Relaxed structures from a DFT study of Cl on O's site in amorphous In-Ga-Zn oxide (In:Ga:Zn = 3:2:1)

They can include metastable forms and reference structures, such as a clean host or a free molecule. Learned potentials proposed many of the starting structures, and made any amorphous part.

A periodic cell (ClGa24In36O101Zn12, charge +1), relaxed in r2SCAN:
174
Lattice="13.0278 0 0 0 13.0278 0 0 0 13.0278" pbc="T T T"
Ga 2.773 5.565 0.149
Cl 12.153 1.493 0.235
O 7.59 5.954 0.175
In 3.824 0.828 0.331
O 8.547 10.157 0.255
In 6.248 10.965 0.265
O 8.947 1.043 0.364
O 7.061 2.913 0.376
O 9.769 7.884 0.648
O 4.452 6.082 0.767
O 4.003 3.019 0.874
In 12.804 5.16 0.871
Ga 10.38 9.745 0.851
O 11.003 11.49 1.027
O 5.758 12.887 1.127
Ga 2.828 10.533 1.207
In 7.662 8.224 1.296
O 1.103 9.917 1.281
O 1.785 4.765 1.408
In 10.255 2.6 1.52
Zn 7.503 4.52 1.59
O 0.632 12.596 1.714
In 7.389 1.192 1.811
O 3.519 8.686 1.898
O 11.706 3.927 2.003
Ga 2.692 3.253 2.162
O 9.286 5.492 2.174
O 6.526 10.16 2.21
O 3.216 0.807 2.327
O 1.078 2.415 2.355
O 12.396 6.636 2.359
In 12.661 10.913 2.444
O 8.515 2.891 2.612
Ga 4.897 6.072 2.578
In 10.416 7.278 2.644
O 11.131 9.415 2.623
O 3.842 11.116 2.638
Ga 1.454 0.709 2.848
O 5.889 7.64 2.912
Ga 4.956 9.428 2.899
O 11.165 1.448 3.038
O 6.152 4.801 2.981
O 8.451 12.865 3.145
O 8.575 8.262 3.181
In 4.87 12.906 3.22
O 6.17 1.55 3.528
Zn 2.702 7.842 3.522
In 12.542 2.96 3.673
O 3.504 6.105 3.734
O 3.481 3.213 3.829
Ga 10.143 0.18 3.86
Zn 7.587 11.236 3.872
In 9.118 4.382 3.972
O 11.359 11.809 4.114
O 1.013 10.895 4.248
In 5.555 3.361 4.435
In 12.777 6.348 4.4
O 0.685 4.489 4.534
In 7.206 7.467 4.54
O 4.026 9.22 4.505
Zn 2.917 11.037 4.469
O 0.707 0.905 4.561
O 1.143 7.861 4.558
O 11.04 4.2 4.679
O 5.91 11.768 4.708
O 11.015 7.62 4.779
In 10.667 9.753 4.795
Zn 7.771 1.374 4.941
O 3.569 12.866 5.01
In 2.649 4.671 5.101
O 8.66 6.118 5.233
O 8.872 10.674 5.213
O 7.579 3.602 5.259
O 9.599 1.011 5.417
In 12.877 12.153 5.533
In 2.194 1.144 6.038
In 1.079 9.263 6.008
O 6.8 8.901 6.051
O 4.484 4 6.191
O 12.258 10.251 6.238
Ga 5.2 12.868 6.171
O 6.391 1.216 6.282
O 6.282 6.266 6.375
In 4.776 9.591 6.385
Ga 11.424 4.321 6.46
Ga 7.726 5.019 6.531
O 12.317 5.972 6.625
In 10.154 6.964 6.643
O 2.761 10.334 6.647
O 2.483 6.056 6.651
Zn 10.543 1.416 7.021
O 12.09 2.712 6.972
O 1.88 2.93 7.092
Zn 4.419 5.92 7.084
O 9.829 4.863 7.225
O 10.106 8.998 7.186
In 8.34 10.234 7.176
O 1.04 12.745 7.157
O 3.832 0.774 7.383
O 5.148 11.408 7.397
Ga 6.718 7.743 7.63
Ga 0.973 6.333 7.656
Zn 7.199 1.984 7.829
O 4.792 7.885 7.795
O 0.535 8.192 7.76
In 3.873 2.954 7.939
O 8.393 6.965 7.989
Zn 11.777 9.468 8.041
O 7.409 4.093 8.071
In 3.083 11.89 8.1
O 11.216 12.986 8.172
O 9.066 1.822 8.308
Ga 0.364 3.104 8.252
O 7.934 11.886 8.446
O 7.079 9.298 8.662
O 0.693 4.885 8.867
O 4.352 4.941 8.893
O 5.662 2.288 9.04
In 9.294 3.886 9.122
In 0.016 12.705 9.107
In 9.476 12.959 9.343
O 2.419 7.121 9.356
Ga 3.982 8.192 9.43
O 12.374 10.597 9.428
In 6.101 11.075 9.361
O 11.311 3.793 9.479
O 4.051 9.973 9.596
O 0.237 1.875 9.711
O 1.893 12.099 9.742
O 3.119 2.273 9.801
In 6.25 4.3 9.785
Ga 8.585 7.081 9.837
Zn 0.904 8.365 9.764
O 12.218 7.499 10.03
O 4.594 12.447 10.071
Ga 4.611 1.236 10.163
Ga 3.36 5.739 10.237
O 6.915 6.405 10.201
In 12.174 5.48 10.415
O 9.713 5.771 10.514
O 7.915 3.231 10.613
O 9.22 8.541 10.772
O 9.746 11.496 10.939
O 9.989 1.202 11.016
O 4.439 7.179 10.971
In 11.59 2.534 11.072
In 3.061 11.042 11.114
In 1.696 2.869 11.151
Ga 12.682 10.483 11.22
O 1.341 9.602 11.255
O 6.87 10.887 11.309
Ga 8.562 10.146 11.385
O 2.671 4.716 11.542
Zn 10.982 7.938 11.489
O 5.439 4.729 11.659
O 12.723 12.273 11.664
O 13.016 3.979 11.78
O 5.091 1.624 11.887
Ga 6.267 6.454 11.947
Ga 8.527 2.423 12.103
O 1.933 1.394 12.537
O 11.641 6.198 12.461
O 11.861 9.365 12.492
In 10.402 12.69 12.53
O 9.945 3.56 12.625
Ga 5.377 3.273 12.729
In 9.616 5.681 12.796
O 2.076 7.238 12.781
O 6.212 8.16 12.815
O 4.217 10.185 12.805
Ga 0.928 12.91 12.917
In 4.073 8.089 12.951
Zn 0.726 8.561 13.017
O 2.597 12.012 12.957

A periodic cell (ClGa24In36O101Zn12, charge +1), relaxed in HSE06:
174
Lattice="13.0278 0 0 0 13.0278 0 0 0 13.0278" pbc="T T T"
Ga 2.763 5.581 0.124
O 7.616 5.828 0.119
Cl 12.127 1.477 0.232
O 8.624 10.172 0.246
In 6.15 11.04 0.211
In 3.791 0.856 0.342
O 8.94 1.049 0.395
O 7.04 2.876 0.386
O 9.751 7.872 0.656
O 3.969 3.035 0.848
O 4.432 6.075 0.775
Ga 10.426 9.729 0.82
In 12.779 5.2 0.883
O 11.06 11.474 0.992
O 5.754 12.922 1.137
O 1.106 9.944 1.249
Ga 2.835 10.535 1.181
In 7.67 8.368 1.287
O 1.752 4.791 1.372
In 10.251 2.62 1.521
Zn 7.51 4.515 1.594
O 0.65 12.613 1.711
In 7.396 1.201 1.845
O 3.505 8.688 1.874
O 11.7 3.943 1.98
O 6.44 10.083 2.008
Ga 2.669 3.298 2.135
O 9.259 5.508 2.227
O 3.221 0.808 2.333
O 1.078 2.437 2.373
O 12.351 6.642 2.383
In 12.675 10.93 2.42
O 8.526 2.895 2.63
Ga 4.897 6.084 2.578
In 10.375 7.285 2.643
O 11.155 9.427 2.613
O 3.85 11.125 2.608
Ga 1.459 0.731 2.846
Ga 4.948 9.418 2.858
O 11.193 1.495 3.038
O 6.13 4.793 2.96
O 5.875 7.641 2.954
O 8.567 8.312 3.179
In 4.872 12.909 3.212
O 8.503 12.898 3.177
Zn 2.705 7.853 3.517
O 6.166 1.554 3.552
In 12.538 3.019 3.649
O 3.495 6.116 3.723
O 3.473 3.264 3.783
Ga 10.189 0.246 3.883
In 9.108 4.402 3.987
O 11.366 11.834 4.111
O 1.019 10.873 4.225
Zn 7.709 11.467 4.209
In 5.525 3.38 4.4
In 12.756 6.382 4.407
Zn 2.925 11.038 4.44
O 0.671 4.525 4.526
In 7.223 7.501 4.531
O 4.038 9.252 4.484
O 0.744 0.87 4.564
O 1.147 7.86 4.567
O 11.022 4.199 4.684
In 10.7 9.763 4.749
O 5.911 11.772 4.697
O 10.977 7.638 4.784
Zn 7.798 1.505 4.993
O 3.591 12.859 5.009
In 2.639 4.687 5.071
O 8.629 6.13 5.25
O 7.554 3.621 5.251
O 9.624 1.054 5.434
O 8.961 10.652 5.374
In 12.904 12.121 5.505
In 1.091 9.256 6.008
In 2.192 1.104 6.053
O 6.806 8.894 6.056
O 4.455 3.96 6.17
O 12.259 10.223 6.209
Ga 5.203 12.864 6.178
O 6.448 1.149 6.324
O 6.248 6.25 6.38
In 4.785 9.586 6.365
Ga 11.417 4.333 6.459
Ga 7.697 5.032 6.544
O 2.466 6.021 6.647
O 12.303 5.987 6.602
In 10.134 6.958 6.648
O 2.767 10.321 6.634
O 12.079 2.735 6.986
Zn 10.549 1.421 7.065
O 1.881 2.881 7.097
Zn 4.397 5.899 7.084
O 1.024 12.712 7.141
O 9.83 4.875 7.233
O 10.138 8.918 7.334
In 8.42 10.15 7.311
O 3.832 0.75 7.381
O 5.152 11.389 7.388
Ga 0.954 6.32 7.639
Ga 6.686 7.727 7.609
O 4.771 7.894 7.773
O 0.559 8.185 7.755
Zn 7.19 1.962 7.875
In 3.863 2.941 7.937
O 8.35 6.949 7.979
Zn 11.842 9.429 8.048
O 7.412 4.079 8.073
In 3.1 11.858 8.084
Ga 0.373 3.087 8.241
O 11.217 13.009 8.227
O 9.057 1.805 8.344
O 7.971 11.82 8.517
O 7.047 9.262 8.681
O 0.651 4.874 8.833
O 4.354 4.92 8.888
O 5.64 2.285 9.05
In 9.279 3.882 9.127
In 0.028 12.693 9.101
O 2.441 7.104 9.346
Ga 3.99 8.19 9.421
O 12.37 10.612 9.425
In 6.099 11.056 9.364
In 9.484 12.958 9.377
O 11.27 3.779 9.513
O 4.045 9.97 9.589
O 0.237 1.869 9.7
O 1.911 12.094 9.705
O 3.108 2.265 9.798
In 6.248 4.287 9.782
Ga 8.562 7.089 9.822
Zn 0.934 8.319 9.783
O 12.256 7.452 10.027
O 4.612 12.436 10.073
Ga 4.593 1.224 10.165
Ga 3.389 5.737 10.238
O 6.919 6.366 10.204
In 12.172 5.446 10.413
O 9.718 5.807 10.501
O 7.909 3.232 10.621
O 9.207 8.553 10.748
O 9.97 1.206 11.05
O 4.449 7.179 10.952
O 9.745 11.514 10.969
In 11.598 2.495 11.059
In 1.692 2.869 11.147
In 3.042 11.041 11.092
O 1.335 9.613 11.232
Ga 12.678 10.494 11.209
O 6.868 10.874 11.32
Zn 10.98 7.927 11.425
Ga 8.572 10.154 11.398
O 2.648 4.727 11.522
O 5.415 4.705 11.647
O 12.761 12.275 11.646
O 13.005 3.95 11.751
O 5.055 1.611 11.892
Ga 6.3 6.397 11.955
Ga 8.521 2.434 12.12
O 1.911 1.406 12.54
O 11.636 6.182 12.453
O 11.861 9.343 12.453
O 9.924 3.567 12.648
In 10.36 12.695 12.569
Ga 5.372 3.256 12.728
In 9.616 5.686 12.757
O 2.105 7.261 12.756
O 6.24 8.072 12.818
O 4.185 10.164 12.759
In 4.114 8.073 12.943
O 2.618 12.028 12.937
Ga 0.933 12.907 12.913
Zn 0.756 8.584 12.985

A periodic cell (ClGa24In36O101Zn12, charge -1), relaxed in r2SCAN:
174
Lattice="13.0278 0 0 0 13.0278 0 0 0 13.0278" pbc="T T T"
Cl 12.037 1.319 0.096
Ga 2.731 5.531 0.138
O 7.606 5.976 0.2
In 3.703 0.842 0.341
O 8.52 10.102 0.286
In 6.201 10.968 0.308
O 6.977 2.925 0.42
O 8.896 1.096 0.507
O 9.783 7.86 0.674
O 3.861 3.043 0.836
O 4.409 6.052 0.776
Ga 10.431 9.722 0.78
O 10.992 11.485 0.902
In 12.761 5.174 0.955
Ga 2.83 10.495 1.235
O 5.728 12.895 1.165
In 7.663 8.219 1.317
O 1.108 9.873 1.342
O 1.742 4.794 1.44
In 10.262 2.576 1.523
Zn 7.559 4.523 1.595
O 0.627 12.567 1.676
In 7.341 1.226 1.872
O 3.529 8.643 1.926
O 11.671 3.927 2.066
Ga 2.627 3.276 2.207
O 6.502 10.149 2.232
O 1.018 2.423 2.332
O 9.204 5.584 2.309
O 3.171 0.811 2.36
O 12.358 6.647 2.428
In 12.662 10.938 2.47
Ga 4.88 6.071 2.579
O 11.144 9.437 2.588
O 8.517 2.908 2.664
In 10.392 7.311 2.696
O 3.819 11.084 2.683
Ga 1.376 0.709 2.816
O 6.106 4.76 2.915
O 5.913 7.61 2.932
Ga 4.95 9.4 2.921
O 11.198 1.424 3.017
O 8.433 12.831 3.131
O 8.573 8.361 3.218
In 4.848 12.886 3.215
O 6.129 1.558 3.588
Zn 2.712 7.812 3.573
In 12.523 2.955 3.733
Ga 10.111 0.202 3.83
O 3.514 6.072 3.773
O 3.437 3.197 3.863
Zn 7.6 11.232 3.909
In 9.13 4.396 4.019
O 11.321 11.822 4.083
O 0.963 10.974 4.324
In 5.53 3.412 4.416
O 0.686 4.519 4.512
In 12.769 6.382 4.46
O 4.043 9.18 4.527
Zn 2.875 11.048 4.498
O 0.673 0.934 4.562
In 7.233 7.503 4.569
O 1.131 7.906 4.565
O 11.046 4.247 4.731
In 10.667 9.797 4.743
O 5.918 11.757 4.719
O 10.99 7.678 4.821
Zn 7.754 1.487 4.951
O 3.616 12.852 5.009
In 2.622 4.64 5.177
O 9.583 1.156 5.321
O 7.547 3.662 5.271
O 8.67 6.159 5.297
O 8.886 10.68 5.265
In 12.704 12.245 5.674
In 2.248 1.13 5.957
In 1.061 9.341 5.993
O 6.82 8.93 6.086
O 4.536 4.036 6.194
O 12.206 10.221 6.232
Ga 5.252 12.875 6.178
O 6.473 1.186 6.35
O 6.272 6.305 6.394
In 4.795 9.617 6.39
Ga 11.433 4.387 6.517
Ga 7.714 5.063 6.567
O 2.802 10.331 6.645
O 12.328 6.043 6.652
O 2.484 6.104 6.657
In 10.169 7.016 6.708
Zn 10.588 1.445 6.921
O 12.162 2.777 6.904
O 2.006 2.989 6.927
Zn 4.411 5.964 7.082
O 1.247 12.681 7.104
In 8.396 10.264 7.238
O 9.849 4.917 7.291
O 3.889 0.804 7.355
O 10.1 8.994 7.39
O 5.187 11.428 7.418
O 11.512 12.833 7.386
Ga 1.021 6.439 7.74
Ga 6.711 7.784 7.662
O 4.794 7.916 7.822
O 0.56 8.286 7.767
Zn 7.298 1.949 7.888
In 3.969 2.926 7.91
O 8.353 6.957 8.019
Ga 0.515 3.165 8.099
O 7.426 4.078 8.075
Zn 11.795 9.573 8.086
In 3.109 11.911 8.107
O 9.201 1.8 8.308
O 8.025 11.934 8.484
O 7.107 9.335 8.699
O 0.73 4.896 8.82
O 4.339 4.959 8.885
In 0.043 12.711 8.909
O 5.745 2.275 9.074
In 9.289 3.918 9.183
O 2.37 7.134 9.334
Ga 3.931 8.216 9.438
In 6.137 11.112 9.375
In 9.599 12.981 9.415
O 0.459 1.924 9.459
O 11.284 3.72 9.478
O 4.066 9.996 9.592
O 12.519 10.536 9.56
O 3.219 2.337 9.798
In 6.222 4.353 9.778
Zn 0.83 8.522 9.772
O 1.905 12.108 9.757
Ga 8.579 7.079 9.859
O 12.307 7.352 9.982
O 4.633 12.471 10.085
O 11.565 0.135 10.246
Ga 4.66 1.257 10.195
Ga 3.305 5.741 10.223
O 6.896 6.441 10.238
In 12.22 5.338 10.464
O 9.745 5.801 10.517
O 7.876 3.464 10.679
In 11.646 2.171 10.772
O 9.238 8.519 10.802
O 4.378 7.181 10.957
O 9.574 11.481 10.992
O 9.564 1.359 11.112
In 1.681 2.79 11.093
In 3.098 11.056 11.132
Zn 11.105 7.999 11.326
O 1.438 9.598 11.305
O 6.788 10.811 11.35
Ga 8.486 10.079 11.424
Ga 12.883 10.772 11.404
O 2.574 4.715 11.515
O 12.933 3.745 11.701
O 5.381 4.743 11.675
O 5.043 1.627 11.944
Ga 6.262 6.431 11.991
Ga 8.464 2.53 12.139
O 1.829 1.227 12.416
O 11.908 9.373 12.442
O 11.715 6.171 12.466
In 10.124 12.73 12.543
Ga 5.308 3.292 12.763
O 9.768 3.682 12.82
In 9.642 5.77 12.762
O 2.05 7.219 12.813
O 6.181 8.124 12.848
O 4.224 10.139 12.834
Ga 0.865 12.649 12.798
In 4.037 8.058 12.951
Zn 0.714 8.571 13.002
O 2.676 11.983 13.021

A periodic cell (ClGa24In36O101Zn12, charge -1), relaxed in HSE06:
174
Lattice="13.0278 0 0 0 13.0278 0 0 0 13.0278" pbc="T T T"
Cl 12.018 1.323 0.085
Ga 2.709 5.54 0.1
O 7.641 5.911 0.186
In 6.066 11.027 0.25
In 3.659 0.862 0.34
O 8.619 10.091 0.292
O 6.974 2.891 0.425
O 8.915 1.098 0.592
O 9.778 7.816 0.69
O 3.833 3.05 0.823
O 4.379 6.042 0.768
Ga 10.473 9.682 0.764
O 11.052 11.45 0.91
In 12.736 5.236 1.015
Ga 2.817 10.487 1.2
O 5.729 12.917 1.175
In 7.659 8.325 1.299
O 1.092 9.893 1.302
O 1.713 4.821 1.406
In 10.259 2.6 1.546
Zn 7.588 4.53 1.617
O 0.633 12.581 1.663
In 7.342 1.236 1.909
O 3.497 8.632 1.892
O 6.409 10.05 2.018
O 11.664 3.947 2.072
Ga 2.604 3.32 2.184
O 1.017 2.444 2.333
O 3.17 0.797 2.352
O 9.144 5.6 2.434
In 12.658 10.954 2.441
O 12.306 6.668 2.478
Ga 4.869 6.065 2.565
O 11.161 9.426 2.594
O 3.821 11.081 2.636
O 8.522 2.907 2.704
In 10.335 7.307 2.72
Ga 1.376 0.73 2.798
O 6.062 4.726 2.87
Ga 4.932 9.372 2.865
O 11.233 1.461 3.022
O 5.89 7.592 2.958
O 8.552 8.408 3.212
In 4.842 12.872 3.199
O 8.459 12.893 3.239
O 6.107 1.548 3.602
Zn 2.711 7.804 3.566
In 12.528 2.996 3.725
O 3.417 3.217 3.83
O 3.498 6.061 3.754
Ga 10.164 0.271 3.877
In 9.126 4.383 4.081
O 11.319 11.837 4.073
O 0.963 10.958 4.295
Zn 7.717 11.449 4.278
In 5.494 3.413 4.372
O 0.709 0.92 4.548
O 0.68 4.548 4.499
In 12.749 6.409 4.484
In 7.242 7.521 4.544
O 4.043 9.208 4.49
Zn 2.879 11.039 4.459
O 1.133 7.901 4.573
In 10.7 9.806 4.71
O 5.911 11.745 4.713
O 11.044 4.253 4.756
O 10.936 7.688 4.85
Zn 7.776 1.547 4.964
O 3.636 12.839 4.996
In 2.615 4.637 5.158
O 9.621 1.238 5.344
O 7.498 3.668 5.27
O 8.618 6.158 5.339
O 8.981 10.652 5.449
In 12.748 12.224 5.633
In 2.265 1.11 5.943
In 1.074 9.335 5.986
O 6.81 8.921 6.064
O 4.526 3.998 6.17
O 12.214 10.191 6.205
Ga 5.256 12.871 6.182
O 6.564 1.084 6.38
O 6.208 6.301 6.381
In 4.802 9.622 6.351
Ga 11.454 4.411 6.534
Ga 7.619 5.073 6.56
O 2.473 6.075 6.644
O 12.355 6.061 6.635
O 2.809 10.309 6.622
In 10.127 7.01 6.724
O 12.164 2.807 6.932
O 2.025 2.961 6.907
Zn 10.61 1.435 6.973
Zn 4.379 5.953 7.085
O 1.292 12.656 7.073
O 3.913 0.802 7.329
O 9.895 4.958 7.325
O 11.606 12.851 7.284
In 8.493 10.198 7.401
O 5.173 11.413 7.413
Ga 6.671 7.785 7.617
O 10.138 8.907 7.564
Ga 1.012 6.427 7.719
O 4.771 7.934 7.797
O 0.591 8.288 7.769
Zn 7.311 1.944 7.904
In 3.979 2.913 7.898
O 8.29 6.954 8.01
Ga 0.547 3.153 8.081
O 7.44 4.081 8.072
Zn 11.874 9.532 8.078
In 3.108 11.897 8.068
O 9.207 1.79 8.352
O 8.046 11.875 8.584
O 7.069 9.311 8.699
O 0.725 4.886 8.795
O 4.356 4.937 8.879
In 0.037 12.709 8.861
O 5.752 2.274 9.078
In 9.291 3.958 9.179
O 2.394 7.114 9.308
O 0.481 1.914 9.429
Ga 3.944 8.212 9.428
In 6.112 11.083 9.386
O 11.252 3.739 9.535
O 12.477 10.597 9.542
In 9.528 13.021 9.525
O 4.066 9.989 9.602
O 1.908 12.103 9.705
O 3.233 2.32 9.776
In 6.234 4.341 9.784
Ga 8.531 7.119 9.843
Zn 0.884 8.448 9.788
O 12.352 7.309 9.993
O 11.533 0.189 10.134
O 4.65 12.463 10.096
Ga 4.669 1.247 10.193
Ga 3.327 5.733 10.211
O 6.892 6.41 10.256
In 12.271 5.31 10.48
O 9.732 5.877 10.508
In 11.662 2.158 10.75
O 7.9 3.472 10.674
O 9.212 8.566 10.763
O 4.374 7.172 10.935
In 1.696 2.767 11.061
In 3.058 11.06 11.096
O 9.586 11.53 11.075
O 9.56 1.359 11.196
Zn 11.08 8.013 11.223
O 1.412 9.609 11.266
O 6.797 10.816 11.369
Ga 12.859 10.774 11.367
O 2.573 4.708 11.486
Ga 8.506 10.114 11.46
O 12.957 3.69 11.65
O 5.389 4.713 11.68
O 5.008 1.618 11.95
Ga 6.298 6.374 12.015
Ga 8.465 2.56 12.164
O 1.811 1.224 12.399
O 11.89 9.349 12.394
O 11.732 6.121 12.465
In 9.647 5.793 12.701
In 10.108 12.73 12.654
Ga 5.305 3.272 12.778
O 2.057 7.23 12.769
O 6.189 8.055 12.841
O 4.166 10.109 12.773
Ga 0.857 12.645 12.787
O 9.73 3.715 12.879
In 4.059 8.034 12.932
Zn 0.721 8.588 12.96
O 2.683 11.989 12.993
